Relaxed structures: Fm-3m Ag(111) on Pm-3m SrMg(111)

4 cells of Ag(111) on 1 of SrMg(111), with [01-1] along [10-1]; the film is strained by +2.4% and +2.4% in the plane and −1.7% along its normal. The learned potential PET-MAD placed the film on the substrate, for up to three pairs of terminations. DFT then relaxed up to 6 Å on each side of the interface, with the rest of the substrate held and the rest of the film rigid, and the same atoms of each slab alone.

The strained slab of Fm-3m Ag(111) alone (Ag20), relaxed in r2SCAN+rVV10:
20
Lattice="5.9101 0 0 -2.955 5.1183 0 0 0 22.4" pbc="T T F"
Ag 1.454 0.869 6.582
Ag 4.412 0.867 6.581
Ag -0.019 3.426 6.584
Ag 2.935 3.425 6.582
Ag -0.019 1.718 8.892
Ag 2.937 1.716 8.889
Ag -1.492 4.276 8.89
Ag 1.461 4.276 8.89
Ag 2.934 0.01 11.19
Ag 5.889 0.01 11.19
Ag 1.456 2.57 11.19
Ag 4.411 2.57 11.19
Ag 1.461 0.862 13.504
Ag 4.416 0.862 13.504
Ag -0.016 3.421 13.504
Ag 2.939 3.421 13.504
Ag -0.02 1.717 15.819
Ag 2.936 1.717 15.819
Ag -1.497 4.276 15.819
Ag 1.458 4.276 15.819

The interface (Ag20Mg5Sr5), relaxed in r2SCAN+rVV10:
30
Lattice="5.9101 0 0 -2.955 5.1183 0 0 0 34.56" pbc="T T F"
Mg -2.948 5.118 6.513
Sr 0.008 3.409 7.348
Mg 2.962 1.701 8.364
Sr -2.953 5.117 9.803
Mg 0.005 3.413 10.947
Sr 2.977 1.693 12.278
Mg -2.928 5.101 13.12
Sr 0.015 3.397 14.611
Mg 2.959 1.69 16.152
Sr 2.946 5.117 16.424
Ag -1.391 2.445 18.529
Ag 1.535 2.462 18.515
Ag 0.083 5.004 18.504
Ag -2.83 4.962 19.161
Ag 0.104 3.289 20.964
Ag 1.649 0.764 21.136
Ag 4.489 0.754 21.13
Ag 3.061 3.202 21.147
Ag 0.124 1.564 23.403
Ag 3.079 1.564 23.403
Ag -1.354 4.123 23.403
Ag 1.601 4.123 23.403
Ag -1.348 2.416 25.717
Ag 1.607 2.416 25.717
Ag -2.826 4.975 25.717
Ag 0.129 4.975 25.717
Ag 1.603 0.712 28.032
Ag 4.558 0.712 28.032
Ag 0.126 3.271 28.032
Ag 3.081 3.271 28.032
